Relaxed structures from a DFT study of interstitial Cu at the Ga core of the 30° Shockley partial in GaAs (F-43m)

They can include metastable forms and reference structures, such as a clean host or a free molecule. Learned potentials proposed many of the starting structures, and made any amorphous part.

The defect in the perfect supercell (As288CuGa288, charge +1), relaxed in r2SCAN:
577
Lattice="20.8284 -19.6372 0 20.8284 19.6372 0 0 0 16.0337" pbc="T T T"
As 20.829 -17.181 0
Ga 23.143 -16.365 0.001
As 16.2 -13.908 0
As 23.14 -13.91 0
Ga 18.514 -13.09 0
Ga 25.452 -13.094 0.003
As 11.572 -10.636 0
As 18.513 -10.636 0
As 25.446 -10.638 0.002
Ga 13.886 -9.819 0
Ga 20.825 -9.818 0
Ga 27.754 -9.819 0.013
As 13.886 -7.365 0
As 20.826 -7.363 0
As 27.757 -7.364 0.004
Ga 9.259 -6.547 0
Ga 16.199 -6.547 0
Ga 23.137 -6.543 0.001
As 9.258 -4.093 0
As 16.2 -4.093 0
As 23.139 -4.089 0
As 30.082 -4.076 0.004
As 37.033 -4.083 0.004
Ga 4.633 -3.273 0.001
Ga 11.572 -3.277 0
Ga 18.513 -3.274 0
Ga 25.45 -3.267 0.002
Ga 32.395 -3.255 0.013
As 4.63 -0.819 0.001
As 11.572 -0.822 0.001
As 18.514 -0.819 0
As 25.454 -0.815 0
As 32.398 -0.806 0.002
As 39.345 -0.814 0.001
Ga 0.004 0.003 0.001
Ga 6.944 -0.004 0.001
Ga 13.887 -0.01 0.003
Ga 20.827 0 0
Ga 27.767 0.005 0.001
Ga 34.716 0.007 0.002
As 13.89 2.445 0.007
As 6.942 2.452 0.001
As 20.829 2.455 0
As 27.77 2.458 0
As 34.715 2.459 0
Ga 9.255 3.264 0.002
Ga 16.203 3.266 0.001
Ga 23.143 3.274 0
Ga 30.084 3.277 0
Ga 37.03 3.276 0.001
As 9.252 5.722 0.004
As 16.207 5.722 0.005
As 23.144 5.728 0
As 30.086 5.73 0
Ga 11.565 6.531 0.015
Ga 18.522 6.541 0.002
Ga 25.459 6.547 0
Ga 32.4 6.547 0
As 11.568 8.991 0.012
As 18.522 8.997 0.005
As 25.459 9.001 0
Ga 20.838 9.819 0.001
Ga 27.773 9.819 0
As 13.895 12.281 0.012
As 20.84 12.273 0.007
As 27.773 12.273 0
Ga 16.212 13.104 0.015
Ga 23.154 13.094 0.003
As 23.146 15.547 0.001
Ga 18.523 16.371 0.002
Ga 30.05 -6.52 0.104
Ga 19.672 -16.363 2.005
As 19.67 -13.909 2.004
As 26.61 -13.912 2.006
Ga 15.043 -13.09 2.004
Ga 21.983 -13.091 2.005
As 15.042 -10.636 2.004
As 21.98 -10.637 2.005
As 28.922 -10.64 2.007
Ga 10.415 -9.819 2.004
Ga 17.356 -9.818 2.004
Ga 24.291 -9.818 2.007
As 10.415 -7.365 2.004
As 17.356 -7.364 2.004
As 24.292 -7.363 2.006
As 31.256 -7.372 2.039
Ga 12.729 -6.547 2.004
Ga 19.669 -6.545 2.005
Ga 26.601 -6.539 2.012
Ga 33.564 -6.532 2.016
As 5.788 -4.091 2.005
As 12.729 -4.093 2.005
As 19.67 -4.091 2.004
As 26.609 -4.087 2.005
As 33.559 -4.082 2.007
Ga 8.102 -3.275 2.005
Ga 15.043 -3.277 2.005
Ga 21.982 -3.271 2.005
Ga 28.919 -3.261 2.012
Ga 35.875 -3.263 2.008
As 1.159 -0.817 2.005
As 8.101 -0.82 2.005
As 15.044 -0.822 2.006
As 21.984 -0.817 2.004
As 28.926 -0.81 2.006
As 35.873 -0.812 2.006
Ga 3.474 0 2.005
Ga 10.415 -0.005 2.005
Ga 17.357 -0.003 2.005
Ga 24.297 0.003 2.005
Ga 31.24 0.01 2.007
Ga 38.189 0.005 2.005
As 3.471 2.454 2.005
As 10.414 2.451 2.006
As 17.359 2.452 2.005
As 24.299 2.457 2.004
As 31.242 2.461 2.005
As 38.186 2.457 2.005
Ga 5.785 3.27 2.005
Ga 12.728 3.265 2.007
Ga 19.673 3.271 2.005
Ga 26.613 3.276 2.004
Ga 33.557 3.277 2.005
As 12.731 5.722 2.012
As 19.675 5.726 2.006
As 26.615 5.729 2.004
As 33.557 5.73 2.004
Ga 8.094 6.54 2.008
Ga 15.043 6.545 2.002
Ga 21.989 6.546 2.005
Ga 28.929 6.548 2.004
As 15.04 9.003 1.993
As 21.989 9 2.005
As 28.929 9.001 2.004
Ga 10.404 9.809 2.016
Ga 17.359 9.82 2.002
Ga 24.304 9.82 2.005
As 17.364 12.275 2.012
As 24.305 12.274 2.006
Ga 19.68 13.096 2.007
Ga 26.619 13.092 2.005
As 19.675 15.549 2.006
Ga 21.991 16.367 2.005
As 20.829 -17.181 4.009
Ga 23.143 -16.364 4.009
As 16.2 -13.908 4.009
As 23.141 -13.91 4.009
Ga 18.514 -13.091 4.009
Ga 25.453 -13.092 4.009
As 11.572 -10.636 4.008
As 18.512 -10.637 4.008
As 25.451 -10.637 4.008
Ga 13.886 -9.819 4.008
Ga 20.824 -9.818 4.009
Ga 27.761 -9.817 4.009
As 13.886 -7.365 4.008
As 20.825 -7.364 4.009
As 27.766 -7.362 4.01
Ga 9.26 -6.547 4.009
Ga 16.199 -6.547 4.008
Ga 23.137 -6.543 4.011
Ga 30.075 -6.537 4.028
As 9.259 -4.092 4.009
As 16.2 -4.093 4.009
As 23.139 -4.089 4.009
As 30.083 -4.086 4.01
As 37.032 -4.087 4.01
Ga 4.632 -3.273 4.009
Ga 11.572 -3.276 4.009
Ga 18.512 -3.274 4.008
Ga 25.45 -3.268 4.01
Ga 32.396 -3.263 4.009
As 4.63 -0.819 4.009
As 11.572 -0.821 4.009
As 18.514 -0.819 4.008
As 25.454 -0.815 4.009
As 32.399 -0.811 4.008
As 39.345 -0.815 4.009
Ga 0.003 0.002 4.009
Ga 6.944 -0.003 4.009
Ga 13.886 -0.005 4.009
Ga 20.827 0 4.008
Ga 27.767 0.005 4.011
Ga 34.714 0.006 4.009
As 6.942 2.453 4.009
As 13.887 2.451 4.01
As 20.829 2.454 4.008
As 27.77 2.458 4.009
As 34.714 2.458 4.009
Ga 9.256 3.268 4.009
Ga 16.2 3.271 4.007
Ga 23.143 3.274 4.008
Ga 30.084 3.278 4.008
Ga 37.029 3.276 4.009
As 9.256 5.724 4.009
As 16.201 5.728 4.006
As 23.145 5.728 4.008
As 30.085 5.731 4.008
Ga 11.569 6.539 4.013
Ga 18.516 6.545 4.008
Ga 25.459 6.547 4.008
Ga 32.4 6.547 4.008
As 11.573 8.995 4.01
As 18.515 9.001 4.006
As 25.46 9.001 4.008
Ga 13.885 9.82 3.999
Ga 20.831 9.82 4.007
Ga 27.774 9.819 4.008
As 13.892 12.275 4.01
As 20.833 12.274 4.01
As 27.774 12.274 4.009
Ga 16.206 13.097 4.013
Ga 23.148 13.093 4.009
As 23.146 15.547 4.009
Ga 18.519 16.369 4.009
Ga 19.672 -16.363 6.013
As 19.671 -13.909 6.013
As 26.611 -13.911 6.013
Ga 15.043 -13.09 6.013
Ga 21.984 -13.091 6.013
As 15.042 -10.637 6.013
As 21.981 -10.637 6.012
As 28.923 -10.638 6.009
Ga 10.416 -9.818 6.013
Ga 17.355 -9.819 6.013
Ga 24.292 -9.817 6.011
Ga 31.233 -9.817 6.003
As 10.416 -7.364 6.013
As 17.355 -7.365 6.013
As 24.296 -7.363 6.013
As 31.243 -7.363 6.021
Ga 12.73 -6.547 6.013
Ga 19.667 -6.545 6.012
Ga 26.607 -6.54 6.013
Ga 33.554 -6.536 6.003
As 5.788 -4.091 6.013
As 12.729 -4.093 6.013
As 19.669 -4.091 6.012
As 26.61 -4.087 6.012
As 33.557 -4.084 6.009
Ga 8.102 -3.275 6.013
Ga 15.043 -3.276 6.013
Ga 21.981 -3.271 6.012
Ga 28.922 -3.267 6.013
Ga 35.872 -3.265 6.01
As 1.159 -0.817 6.013
As 8.101 -0.82 6.013
As 15.044 -0.821 6.013
As 21.984 -0.817 6.012
As 28.927 -0.814 6.013
As 35.873 -0.814 6.013
Ga 3.474 0 6.013
Ga 10.415 -0.004 6.013
Ga 17.357 -0.003 6.011
Ga 24.296 0.004 6.012
Ga 31.239 0.008 6.011
Ga 38.188 0.004 6.012
As 3.471 2.454 6.013
As 10.414 2.451 6.012
As 17.358 2.453 6.01
As 24.299 2.457 6.012
As 31.242 2.46 6.012
As 38.186 2.457 6.013
Ga 5.785 3.271 6.012
Ga 12.728 3.266 6.013
Ga 19.672 3.272 6.012
Ga 26.613 3.277 6.012
Ga 33.557 3.276 6.013
As 12.73 5.723 6.015
As 19.673 5.727 6.011
As 26.615 5.73 6.012
As 33.557 5.729 6.013
Ga 8.095 6.544 6.01
Ga 15.043 6.543 6.01
Ga 21.988 6.546 6.012
Ga 28.929 6.549 6.012
As 15.046 8.999 6
As 21.989 9.001 6.01
As 28.93 9.002 6.013
Ga 17.361 9.821 6.01
Ga 24.304 9.82 6.011
As 17.363 12.275 6.015
As 24.304 12.274 6.013
Ga 19.679 13.095 6.013
Ga 26.618 13.092 6.013
As 19.675 15.549 6.012
Ga 21.991 16.367 6.013
As 20.829 -17.181 8.017
Ga 23.143 -16.364 8.017
As 16.2 -13.908 8.017
As 23.142 -13.91 8.017
Ga 18.514 -13.091 8.017
Ga 25.454 -13.092 8.016
As 11.572 -10.636 8.017
As 18.512 -10.637 8.017
As 25.449 -10.637 8.014
Ga 13.886 -9.819 8.017
Ga 20.824 -9.818 8.015
Ga 27.758 -9.816 8.006
As 13.886 -7.365 8.017
As 20.824 -7.363 8.016
As 27.767 -7.362 8.017
Ga 9.259 -6.547 8.017
Ga 16.199 -6.547 8.017
Ga 23.135 -6.543 8.015
Ga 30.078 -6.539 8.018
As 9.258 -4.093 8.017
As 16.2 -4.092 8.017
As 23.138 -4.089 8.016
As 30.083 -4.086 8.017
As 37.032 -4.085 8.014
Ga 4.633 -3.273 8.017
Ga 11.572 -3.276 8.017
Ga 18.512 -3.273 8.017
Ga 25.449 -3.267 8.014
Ga 32.394 -3.259 8.006
As 4.63 -0.818 8.017
As 11.572 -0.821 8.017
As 18.514 -0.819 8.016
As 25.454 -0.814 8.016
As 32.398 -0.809 8.014
As 39.345 -0.815 8.016
Ga 0.004 0.002 8.017
Ga 6.944 -0.003 8.017
Ga 13.886 -0.007 8.017
Ga 20.827 0 8.016
Ga 27.766 0.007 8.015
Ga 34.715 0.005 8.016
As 13.888 2.449 8.015
As 6.942 2.453 8.016
As 20.829 2.455 8.016
As 27.77 2.459 8.016
As 34.715 2.457 8.017
Ga 9.256 3.266 8.015
Ga 16.203 3.266 8.014
Ga 23.142 3.274 8.016
Ga 30.084 3.278 8.015
Ga 37.029 3.275 8.017
As 9.254 5.723 8.014
As 16.205 5.722 8.01
As 23.144 5.729 8.016
As 30.086 5.731 8.016
Ga 11.565 6.54 8.013
Ga 18.519 6.543 8.015
Ga 25.458 6.547 8.017
Ga 32.4 6.548 8.017
As 11.569 8.996 8.001
As 18.522 8.999 8.01
As 25.459 9.001 8.016
Ga 13.876 9.826 7.989
Ga 20.837 9.819 8.014
Ga 27.773 9.819 8.017
As 13.89 12.278 8.001
As 20.836 12.274 8.015
As 27.773 12.273 8.017
Ga 16.205 13.101 8.013
Ga 23.151 13.094 8.017
As 23.146 15.547 8.017
Ga 18.521 16.37 8.016
Ga 19.673 -16.363 10.021
As 19.671 -13.909 10.021
As 26.612 -13.912 10.021
Ga 15.043 -13.09 10.021
Ga 21.984 -13.091 10.02
As 15.042 -10.636 10.021
As 21.98 -10.637 10.02
As 28.913 -10.64 10.01
Ga 10.415 -9.818 10.021
Ga 17.356 -9.818 10.021
Ga 24.29 -9.817 10.016
Ga 31.22 -9.827 9.987
As 10.415 -7.364 10.021
As 17.356 -7.364 10.021
As 24.291 -7.362 10.019
As 31.246 -7.365 10.031
Ga 12.729 -6.547 10.021
Ga 19.669 -6.545 10.021
Ga 26.599 -6.538 10.012
Ga 33.558 -6.52 9.987
As 5.788 -4.091 10.021
As 12.729 -4.093 10.021
As 19.669 -4.091 10.021
As 26.607 -4.085 10.018
As 33.556 -4.074 10.01
Ga 8.102 -3.275 10.021
Ga 15.043 -3.276 10.021
Ga 21.982 -3.271 10.02
Ga 28.916 -3.26 10.012
Ga 35.876 -3.265 10.013
As 1.16 -0.816 10.021
As 8.1 -0.821 10.021
As 15.043 -0.821 10.021
As 21.984 -0.817 10.021
As 28.925 -0.809 10.019
As 35.874 -0.814 10.021
Ga 3.474 0 10.021
Ga 10.415 -0.007 10.021
Ga 17.357 -0.004 10.021
Ga 24.297 0.003 10.02
Ga 31.238 0.01 10.016
Ga 38.189 0.005 10.02
As 10.414 2.45 10.02
As 3.471 2.454 10.021
As 17.359 2.452 10.02
As 24.299 2.457 10.021
As 31.242 2.461 10.02
As 38.186 2.457 10.021
Ga 5.785 3.269 10.02
Ga 12.73 3.257 10.019
Ga 19.673 3.27 10.02
Ga 26.613 3.276 10.021
Ga 33.557 3.277 10.02
As 12.734 5.718 10.013
As 19.675 5.726 10.019
As 26.615 5.729 10.021
As 33.557 5.729 10.021
Ga 8.096 6.541 10.013
Ga 15.052 6.527 10.016
Ga 21.989 6.546 10.02
Ga 28.929 6.548 10.021
As 15.063 8.987 9.97
As 21.989 9.001 10.02
As 28.929 9.001 10.021
Ga 17.379 9.818 10.016
Ga 24.305 9.82 10.021
As 17.369 12.273 10.013
As 24.304 12.274 10.021
Ga 19.688 13.097 10.019
Ga 26.618 13.092 10.021
As 19.677 15.55 10.02
Ga 21.993 16.367 10.021
As 20.829 -17.18 12.025
Ga 23.143 -16.364 12.025
As 16.2 -13.908 12.025
As 23.141 -13.91 12.025
Ga 18.514 -13.09 12.025
Ga 25.453 -13.093 12.023
As 11.572 -10.636 12.025
As 18.513 -10.637 12.025
As 25.445 -10.637 12.021
Ga 13.886 -9.819 12.025
Ga 20.825 -9.817 12.025
Ga 27.75 -9.811 12.004
As 13.886 -7.365 12.025
As 20.826 -7.363 12.026
As 27.752 -7.359 12.019
Ga 9.259 -6.547 12.025
Ga 16.199 -6.547 12.025
Ga 23.138 -6.543 12.025
Ga 30.051 -6.52 12.011
As 9.258 -4.093 12.025
As 16.2 -4.093 12.025
As 23.139 -4.089 12.025
As 30.075 -4.074 12.019
As 37.034 -4.077 12.025
Ga 4.633 -3.273 12.025
Ga 11.572 -3.277 12.025
Ga 18.513 -3.274 12.025
Ga 25.45 -3.267 12.023
Ga 32.386 -3.254 12.004
As 4.629 -0.819 12.025
As 11.572 -0.821 12.025
As 18.514 -0.819 12.025
As 25.454 -0.815 12.025
As 32.398 -0.805 12.021
As 39.346 -0.812 12.025
Ga 0.006 0.003 12.025
Ga 6.944 -0.005 12.025
Ga 13.886 -0.008 12.025
Ga 20.827 0 12.025
Ga 27.767 0.005 12.025
Ga 34.716 0.006 12.023
As 6.94 2.45 12.025
As 13.887 2.449 12.025
As 20.829 2.454 12.025
As 27.77 2.458 12.025
As 34.715 2.458 12.025
Ga 9.254 3.257 12.025
Ga 16.203 3.264 12.024
Ga 23.143 3.274 12.025
Ga 30.084 3.277 12.025
Ga 37.03 3.276 12.025
As 9.247 5.718 12.025
As 16.206 5.722 12.023
As 23.144 5.728 12.025
As 30.086 5.73 12.025
Ga 11.585 6.437 12.05
Ga 18.522 6.541 12.024
Ga 25.459 6.547 12.025
Ga 32.4 6.547 12.025
As 11.548 8.927 11.984
As 18.522 8.997 12.023
As 25.459 9.001 12.025
Ga 13.967 9.762 11.985
Ga 20.838 9.82 12.024
Ga 27.773 9.819 12.025
As 13.948 12.321 11.984
As 20.835 12.274 12.025
As 27.773 12.273 12.025
Ga 16.308 13.117 12.05
Ga 23.151 13.093 12.025
As 23.146 15.547 12.025
Ga 18.528 16.374 12.025
Cu 12.014 11.143 12.791
Ga 19.674 -16.361 14.03
As 19.671 -13.908 14.03
As 26.606 -13.915 14.03
Ga 15.043 -13.09 14.029
Ga 21.985 -13.091 14.03
As 28.875 -10.65 14.021
As 15.042 -10.637 14.029
As 21.982 -10.636 14.029
Ga 10.415 -9.819 14.029
Ga 17.356 -9.818 14.029
Ga 24.293 -9.816 14.029
As 10.415 -7.365 14.03
As 17.356 -7.364 14.03
As 24.296 -7.362 14.031
Ga 12.729 -6.547 14.03
Ga 19.669 -6.545 14.03
Ga 26.604 -6.536 14.028
As 5.788 -4.091 14.03
As 12.729 -4.093 14.03
As 19.67 -4.091 14.029
As 26.607 -4.085 14.029
As 33.553 -4.035 14.021
Ga 8.102 -3.276 14.03
Ga 15.043 -3.276 14.03
Ga 21.982 -3.271 14.029
Ga 28.917 -3.265 14.028
Ga 35.887 -3.256 14.034
As 1.159 -0.817 14.03
As 8.1 -0.821 14.03
As 15.044 -0.821 14.03
As 21.984 -0.817 14.029
As 28.926 -0.813 14.031
As 35.875 -0.807 14.03
Ga 3.474 -0.001 14.03
Ga 10.415 -0.007 14.03
Ga 17.357 -0.004 14.029
Ga 24.297 0.003 14.029
Ga 31.239 0.007 14.029
Ga 38.192 0.007 14.031
As 10.414 2.449 14.031
As 3.47 2.453 14.03
As 17.359 2.452 14.029
As 24.299 2.457 14.029
As 31.242 2.459 14.029
As 38.187 2.459 14.03
Ga 12.732 3.248 14.036
Ga 5.783 3.266 14.031
Ga 19.673 3.271 14.029
Ga 26.613 3.276 14.029
Ga 33.557 3.276 14.029
As 19.675 5.726 14.03
As 26.615 5.729 14.029
As 33.557 5.729 14.029
Ga 8.091 6.527 14.034
Ga 15.06 6.532 14.031
Ga 21.989 6.546 14.029
Ga 28.929 6.548 14.029
As 15.058 8.991 14.032
As 21.989 9 14.029
As 28.929 9.001 14.029
Ga 17.377 9.809 14.031
Ga 24.305 9.82 14.029
As 24.304 12.274 14.03
Ga 19.697 13.097 14.036
Ga 26.618 13.091 14.03
As 19.677 15.55 14.031
Ga 21.993 16.367 14.03
Ga 31.167 -9.875 14.079
As 31.176 -7.316 14.063
Ga 33.586 -6.454 14.079
As 12.746 5.708 14.06
As 17.383 12.264 14.06
Ga 13.881 9.823 16.023
